Relaxed surfaces of YThPd2 (Pmc21)

Miller indices refer to the conventional cell with roughly a = 4.6 Å, b = 5.8 Å, c = 7.1 Å. A slab's termination, or an adsorbate's site, needn't be the most stable one. Unless it was free, the lattice is the bulk crystal's, which may come from another functional.

A (102) slab (16 Pd, 8 Th and 8 Y atoms), relaxed in r2SCAN with the first 16 atoms held:
32
Lattice="5.6454 0 0 0 11.6959 0 0 0 25.04" pbc="T T F"
Pd 2.301 0.163 6.765
Th 2.316 3.194 6.792
Pd 3.344 6.011 6.765
Th 3.33 9.042 6.792
Y 5.066 0.751 7.399
Y 0.58 6.599 7.399
Pd 5.206 3.745 7.531
Pd 0.44 9.593 7.531
Pd 3.385 2.382 9.391
Pd 2.26 8.23 9.391
Th 3.425 5.407 9.523
Th 2.22 11.255 9.523
Y 0.596 3 10.189
Y 5.05 8.848 10.189
Pd 5.112 0.175 10.318
Pd 0.533 6.023 10.318
Pd 2.254 4.533 12.258
Pd 3.391 10.381 12.258
Th 3.452 1.718 12.399
Th 2.194 7.566 12.399
Y 5.036 5.191 12.988
Y 0.609 11.039 12.988
Pd 0.526 2.381 13.23
Pd 5.12 8.229 13.23
Pd 2.359 0.95 15.034
Pd 3.286 6.798 15.034
Th 2.24 3.941 15.157
Th 3.406 9.789 15.157
Pd 5.121 4.425 15.682
Pd 0.524 10.273 15.682
Y 5.158 1.444 15.833
Y 0.487 7.292 15.833

A (102) slab (16 Pd, 8 Th and 8 Y atoms), relaxed in r2SCAN with the first 16 atoms held:
32
Lattice="5.6454 0 0 0 11.6959 0 0 0 25.04" pbc="T T F"
Y 5.15 1.513 6.743
Y 0.495 7.361 6.743
Pd 5.118 4.499 6.818
Pd 0.528 10.347 6.818
Th 2.228 3.974 7.402
Th 3.417 9.822 7.402
Pd 2.358 0.999 7.53
Pd 3.288 6.847 7.53
Pd 0.533 2.368 9.391
Pd 5.112 8.216 9.391
Y 5.05 5.193 9.52
Y 0.596 11.041 9.52
Th 3.425 1.752 10.186
Th 2.22 7.6 10.186
Pd 2.26 4.574 10.318
Pd 3.385 10.422 10.318
Pd 5.084 0.22 12.246
Pd 0.561 6.068 12.246
Y 0.613 3.025 12.387
Y 5.032 8.873 12.387
Th 3.437 5.456 13.011
Th 2.208 11.304 13.011
Pd 3.383 2.42 13.201
Pd 2.262 8.268 13.201
Pd 5.216 3.806 15.025
Pd 0.43 9.654 15.025
Y 5.067 0.806 15.165
Y 0.578 6.654 15.165
Pd 2.304 0.229 15.774
Th 2.326 3.269 15.776
Pd 3.341 6.077 15.774
Th 3.319 9.117 15.776

A (102) slab with H added as an adsorbate (1 H, 32 Pd, 16 Th and 16 Y atoms), relaxed in r2SCAN with the first 32 atoms held:
65
Lattice="11.2907 0 0 0 11.6959 0 0 0 25.04" pbc="T T F"
Pd 2.301 0.163 6.765
Pd 7.947 0.163 6.765
Th 2.316 3.194 6.792
Th 7.961 3.194 6.792
Pd 3.344 6.011 6.765
Pd 8.99 6.011 6.765
Th 3.33 9.042 6.792
Th 8.975 9.042 6.792
Y 5.066 0.751 7.399
Y 10.711 0.751 7.399
Y 0.58 6.599 7.399
Y 6.225 6.599 7.399
Pd 5.206 3.745 7.531
Pd 10.851 3.745 7.531
Pd 0.44 9.593 7.531
Pd 6.085 9.593 7.531
Pd 3.385 2.382 9.391
Pd 9.03 2.382 9.391
Pd 2.26 8.23 9.391
Pd 7.906 8.23 9.391
Th 3.425 5.407 9.523
Th 9.071 5.407 9.523
Th 2.22 11.255 9.523
Th 7.866 11.255 9.523
Y 0.596 3 10.189
Y 6.241 3 10.189
Y 5.05 8.848 10.189
Y 10.695 8.848 10.189
Pd 5.112 0.175 10.318
Pd 10.757 0.175 10.318
Pd 0.533 6.023 10.318
Pd 6.179 6.023 10.318
Pd 2.252 4.547 12.27
Pd 7.906 4.54 12.255
Pd 3.392 10.388 12.257
Pd 9.033 10.388 12.255
Th 3.445 1.738 12.39
Th 9.082 1.724 12.413
Th 2.195 7.564 12.393
Th 7.854 7.579 12.385
Y 5.047 5.207 12.99
Y 10.69 5.192 12.989
Y 0.607 11.045 12.973
Y 6.243 11.053 12.993
Pd 0.509 2.387 13.231
Pd 5.123 8.23 13.226
Pd 10.775 8.242 13.238
Pd 6.152 2.408 13.278
Pd 2.318 0.89 14.99
Pd 3.27 6.774 15.027
Pd 8.941 6.805 15.024
Pd 7.989 0.949 15.053
Th 9.047 9.794 15.145
Th 2.269 3.89 15.214
Th 7.911 3.966 15.159
Th 3.394 9.758 15.152
Pd 5.181 4.414 15.738
Pd 10.782 4.396 15.682
Pd 0.514 10.245 15.663
Pd 6.155 10.256 15.676
Y 10.794 1.425 15.84
Y 0.494 7.262 15.834
Y 6.127 7.257 15.812
Y 5.098 1.44 15.856
H 4.14 3.312 16.79

A (102) slab with H added as an adsorbate (1 H, 32 Pd, 16 Th and 16 Y atoms), relaxed in r2SCAN with the first 32 atoms held:
65
Lattice="11.2907 0 0 0 11.6959 0 0 0 25.04" pbc="T T F"
Pd 2.301 0.163 6.765
Pd 7.947 0.163 6.765
Th 2.316 3.194 6.792
Th 7.961 3.194 6.792
Pd 3.344 6.011 6.765
Pd 8.99 6.011 6.765
Th 3.33 9.042 6.792
Th 8.975 9.042 6.792
Y 5.066 0.751 7.399
Y 10.711 0.751 7.399
Y 0.58 6.599 7.399
Y 6.225 6.599 7.399
Pd 5.206 3.745 7.531
Pd 10.851 3.745 7.531
Pd 0.44 9.593 7.531
Pd 6.085 9.593 7.531
Pd 3.385 2.382 9.391
Pd 9.03 2.382 9.391
Pd 2.26 8.23 9.391
Pd 7.906 8.23 9.391
Th 3.425 5.407 9.523
Th 9.071 5.407 9.523
Th 2.22 11.255 9.523
Th 7.866 11.255 9.523
Y 0.596 3 10.189
Y 6.241 3 10.189
Y 5.05 8.848 10.189
Y 10.695 8.848 10.189
Pd 5.112 0.175 10.318
Pd 10.757 0.175 10.318
Pd 0.533 6.023 10.318
Pd 6.179 6.023 10.318
Pd 2.241 4.523 12.221
Pd 7.902 4.547 12.254
Pd 3.385 10.386 12.256
Pd 9.032 10.383 12.252
Th 3.46 1.72 12.397
Th 9.088 1.726 12.396
Th 2.208 7.561 12.396
Th 7.851 7.574 12.397
Y 5.028 5.216 12.988
Y 10.689 5.205 12.989
Y 0.603 11.049 12.975
Y 6.241 11.032 12.987
Pd 0.517 2.389 13.226
Pd 6.172 2.398 13.24
Pd 10.788 8.246 13.242
Pd 5.093 8.224 13.264
Pd 2.351 0.959 15.031
Pd 8.004 0.956 15.035
Pd 8.934 6.816 15.033
Th 2.283 3.942 15.129
Pd 3.305 6.758 15.137
Th 7.915 3.947 15.15
Th 3.355 9.806 15.187
Th 9.032 9.811 15.151
Pd 5.161 4.396 15.663
Pd 10.797 4.447 15.675
Pd 0.487 10.315 15.664
Pd 6.142 10.271 15.675
Y 5.171 1.435 15.84
Y 10.807 1.474 15.83
Y 6.142 7.295 15.833
Y 0.492 7.327 15.86
H 2.712 7.751 16.49

A (102) slab with CO added as an adsorbate (1 C, 1 O, 32 Pd, 16 Th and 16 Y atoms), relaxed in r2SCAN with the first 32 atoms held:
66
Lattice="11.2907 0 0 0 11.6959 0 0 0 25.04" pbc="T T F"
Y 5.15 1.513 6.743
Y 10.795 1.513 6.743
Y 0.495 7.361 6.743
Y 6.141 7.361 6.743
Pd 5.118 4.499 6.818
Pd 10.763 4.499 6.818
Pd 0.528 10.347 6.818
Pd 6.173 10.347 6.818
Th 2.228 3.974 7.402
Th 7.873 3.974 7.402
Th 3.417 9.822 7.402
Th 9.063 9.822 7.402
Pd 2.358 0.999 7.53
Pd 8.003 0.999 7.53
Pd 3.288 6.847 7.53
Pd 8.933 6.847 7.53
Pd 0.533 2.368 9.391
Pd 6.179 2.368 9.391
Pd 5.112 8.216 9.391
Pd 10.757 8.216 9.391
Y 5.05 5.193 9.52
Y 10.695 5.193 9.52
Y 0.596 11.041 9.52
Y 6.241 11.041 9.52
Th 3.425 1.752 10.186
Th 9.071 1.752 10.186
Th 2.22 7.6 10.186
Th 7.866 7.6 10.186
Pd 2.26 4.574 10.318
Pd 7.906 4.574 10.318
Pd 3.385 10.422 10.318
Pd 9.03 10.422 10.318
Pd 5.126 0.214 12.242
Pd 0.571 6.054 12.257
Pd 6.186 6.065 12.258
Y 10.664 8.805 12.32
Pd 10.76 0.148 12.351
Y 0.606 3.023 12.386
Y 6.267 3.013 12.368
Y 5.042 8.886 12.442
Th 9.078 5.445 13.021
Th 3.426 5.468 13.025
Th 2.256 11.336 12.961
Th 7.92 11.268 13.047
Pd 3.393 2.441 13.181
Pd 9.029 2.412 13.193
Pd 7.912 8.219 13.216
Pd 2.247 8.298 13.159
Pd 0.312 10.008 14.719
Pd 5.232 3.783 15.006
Pd 10.86 3.814 15.037
Y 5.086 0.776 15.131
Pd 6.198 9.649 15.054
Y 10.698 0.933 15.211
Y 6.212 6.655 15.186
Y 0.578 6.596 15.293
Pd 2.319 0.324 15.738
Pd 7.941 0.227 15.828
Th 2.365 3.242 15.8
Th 7.913 3.233 15.776
Pd 3.399 5.932 15.797
Pd 8.889 5.911 15.805
Th 9.117 9.047 15.862
Th 3.029 9.078 15.934
C 0.805 8.721 16.394
O 10.965 8.108 16.87

A (102) slab with CO added as an adsorbate (1 C, 1 O, 32 Pd, 16 Th and 16 Y atoms), relaxed in r2SCAN with the first 32 atoms held:
66
Lattice="11.2907 0 0 0 11.6959 0 0 0 25.04" pbc="T T F"
Y 5.15 1.513 6.743
Y 10.795 1.513 6.743
Y 0.495 7.361 6.743
Y 6.141 7.361 6.743
Pd 5.118 4.499 6.818
Pd 10.763 4.499 6.818
Pd 0.528 10.347 6.818
Pd 6.173 10.347 6.818
Th 2.228 3.974 7.402
Th 7.873 3.974 7.402
Th 3.417 9.822 7.402
Th 9.063 9.822 7.402
Pd 2.358 0.999 7.53
Pd 8.003 0.999 7.53
Pd 3.288 6.847 7.53
Pd 8.933 6.847 7.53
Pd 0.533 2.368 9.391
Pd 6.179 2.368 9.391
Pd 5.112 8.216 9.391
Pd 10.757 8.216 9.391
Y 5.05 5.193 9.52
Y 10.695 5.193 9.52
Y 0.596 11.041 9.52
Y 6.241 11.041 9.52
Th 3.425 1.752 10.186
Th 9.071 1.752 10.186
Th 2.22 7.6 10.186
Th 7.866 7.6 10.186
Pd 2.26 4.574 10.318
Pd 7.906 4.574 10.318
Pd 3.385 10.422 10.318
Pd 9.03 10.422 10.318
Pd 6.158 6.065 12.246
Pd 5.093 0.223 12.25
Pd 10.733 0.211 12.28
Y 0.631 2.96 12.306
Pd 0.532 6.028 12.315
Y 6.244 3.038 12.431
Y 5.019 8.865 12.376
Y 10.681 8.874 12.38
Th 9.033 5.485 12.959
Th 2.215 11.297 13.033
Th 7.869 11.33 13.014
Th 3.359 5.419 13.057
Pd 3.386 2.393 13.221
Pd 9.041 2.455 13.202
Pd 2.255 8.265 13.201
Pd 7.895 8.297 13.184
Pd 11.02 4.178 14.647
Pd 6.043 9.626 15.016
Pd 0.412 9.679 15.021
Pd 5.231 3.784 15.062
Y 6.194 6.631 15.139
Y 5.063 0.798 15.177
Y 0.572 6.771 15.215
Y 10.724 0.813 15.313
Pd 8.946 6.139 15.733
Pd 2.348 0.072 15.827
Pd 7.842 0.101 15.751
Pd 3.366 6.09 15.811
Th 3.355 9.089 15.788
Th 8.931 9.099 15.781
Th 2.224 3.179 15.947
Th 8.187 3.247 15.88
C 11.254 2.936 16.39
O 10.077 2.443 16.879

A (102) slab (32 Pd, 16 Th and 16 Y atoms), relaxed in r2SCAN with the first 32 atoms held:
64
Lattice="11.2907 0 0 0 11.6959 0 0 0 25.04" pbc="T T F"
Y 5.15 1.513 6.743
Y 10.795 1.513 6.743
Y 0.495 7.361 6.743
Y 6.141 7.361 6.743
Pd 5.118 4.499 6.818
Pd 10.763 4.499 6.818
Pd 0.528 10.347 6.818
Pd 6.173 10.347 6.818
Th 2.228 3.974 7.402
Th 7.873 3.974 7.402
Th 3.417 9.822 7.402
Th 9.063 9.822 7.402
Pd 2.358 0.999 7.53
Pd 8.003 0.999 7.53
Pd 3.288 6.847 7.53
Pd 8.933 6.847 7.53
Pd 0.533 2.368 9.391
Pd 6.179 2.368 9.391
Pd 5.112 8.216 9.391
Pd 10.757 8.216 9.391
Y 5.05 5.193 9.52
Y 10.695 5.193 9.52
Y 0.596 11.041 9.52
Y 6.241 11.041 9.52
Th 3.425 1.752 10.186
Th 9.071 1.752 10.186
Th 2.22 7.6 10.186
Th 7.866 7.6 10.186
Pd 2.26 4.574 10.318
Pd 7.906 4.574 10.318
Pd 3.385 10.422 10.318
Pd 9.03 10.422 10.318
Pd 5.083 0.226 12.247
Pd 10.731 0.224 12.249
Pd 0.554 6.079 12.241
Pd 6.201 6.072 12.244
Y 0.608 3.032 12.384
Y 6.257 3.031 12.384
Y 5.027 8.879 12.384
Y 10.666 8.878 12.381
Th 3.431 5.466 13.01
Th 9.079 5.462 13.01
Th 2.203 11.314 13.01
Th 7.848 11.311 13.013
Pd 3.38 2.432 13.199
Pd 9.028 2.425 13.202
Pd 2.253 8.284 13.193
Pd 7.894 8.274 13.199
Pd 5.216 3.82 15.019
Pd 10.857 3.818 15.024
Pd 0.416 9.675 15.007
Pd 6.07 9.67 15.018
Y 5.059 0.823 15.168
Y 10.704 0.822 15.169
Y 0.575 6.67 15.166
Y 6.222 6.664 15.167
Pd 2.296 0.248 15.772
Pd 7.939 0.254 15.775
Th 2.326 3.282 15.778
Th 7.97 3.283 15.779
Pd 3.338 6.089 15.774
Pd 8.984 6.096 15.773
Th 3.312 9.128 15.772
Th 8.956 9.131 15.772
